Relaxed structures: Pnma SrSnO3(010) on Fd-3m C(100)

1 cell of SrSnO3(010) on 5 of C(100), with [001] along [01-3]; the film is strained by −1.6% and −1.6% in the plane and +1.4% along its normal. The learned potential PET-MAD placed the film on the substrate, for up to three pairs of terminations. DFT then relaxed up to 6 Å on each side of the interface, with the rest of the substrate held and the rest of the film rigid, and the same atoms of each slab alone.

The strained slab of Pnma SrSnO3(010) alone (30 O, 10 Sn and 10 Sr atoms), relaxed in r2SCAN+rVV10:
50
Lattice="2.5165 5.0329 0 -5.0329 2.5165 0 0 0 32" pbc="T T F"
O 1.823 5.314 6.675
O -0.932 6.098 6.672
Sn -3.743 3.026 6.951
Sn 0.076 4.375 6.951
O 0.875 2.518 7.143
O -1.778 3.501 7.142
Sr -1.076 1.801 8.902
Sr -2.376 5.493 8.902
O -3.924 2.801 8.963
O 0.145 4.656 8.962
O 0.973 2.555 10.722
O -1.749 3.401 10.726
Sn -3.738 3.083 11.004
Sn 0.034 4.337 11.004
O 1.822 5.276 11.258
O -0.899 6.123 11.263
Sr -1.369 1.86 13.041
O -3.537 3.37 13.04
O -0.063 4.002 13.04
Sr -2.602 5.692 13.041
O 1.825 5.261 14.819
O -0.885 6.13 14.814
Sn -3.74 3.082 15.089
Sn 0.035 4.34 15.089
O 0.953 2.551 15.366
O -1.755 3.419 15.359
Sr -1.075 1.786 17.139
O -3.943 2.794 17.138
O 0.132 4.68 17.138
Sr -2.36 5.502 17.138
O 0.952 2.55 18.91
O -1.756 3.421 18.917
Sn -3.74 3.082 19.186
Sn 0.035 4.341 19.186
O 1.825 5.261 19.455
O -0.884 6.13 19.462
Sr -1.375 1.874 21.211
O -3.54 3.349 21.234
O -0.052 4.017 21.234
Sr -2.612 5.687 21.212
O 1.802 5.344 23.045
O -0.965 6.099 23.043
Sn -3.729 3.086 23.291
Sn 0.038 4.328 23.29
O 1.057 2.581 23.477
O -1.719 3.319 23.473
Sr -1.109 1.686 25.184
Sr -2.302 5.584 25.184
O -3.909 2.895 25.33
O 0.081 4.589 25.328
